Relaxed surfaces of BeZn15 (P-6m2)

Miller indices refer to the conventional cell with roughly a = 5.1 Å, c = 9.8 Å. A slab's termination, or an adsorbate's site, needn't be the most stable one. Unless it was free, the lattice is the bulk crystal's, which may come from another functional.

A (0001) slab (2 Be and 30 Zn atoms), relaxed in r2SCAN+rVV10 with the first 16 atoms held:
32
Lattice="5.2375 0 0 -2.6188 4.5358 0 0 0 30.0328" pbc="T T F"
Be 0 0 11.563
Zn -1.304 2.271 11.563
Zn 1.304 2.271 11.563
Zn 0 4.529 11.563
Zn 1.298 0.749 13.79
Zn 3.939 0.749 13.79
Zn 2.619 3.037 13.79
Zn 0 3.024 13.878
Zn 0 0 16.155
Zn 2.619 0.009 16.155
Zn 1.317 2.263 16.155
Zn 3.92 2.263 16.155
Zn 0 3.024 18.433
Zn 1.298 0.749 18.52
Zn 3.939 0.749 18.52
Zn 2.619 3.037 18.52
Zn 0 0 6.987
Zn 2.619 0.006 7.007
Zn 1.314 2.265 7.007
Zn 3.923 2.265 7.007
Zn 0 3.024 9.302
Zn 1.295 0.748 9.387
Zn 3.943 0.748 9.387
Zn 2.619 3.041 9.387
Be 0 0 20.638
Zn -1.303 2.272 20.703
Zn 1.303 2.272 20.703
Zn 0 4.528 20.703
Zn 1.295 0.748 22.937
Zn 3.942 0.748 22.937
Zn 2.619 3.04 22.937
Zn 0 3.024 23.049
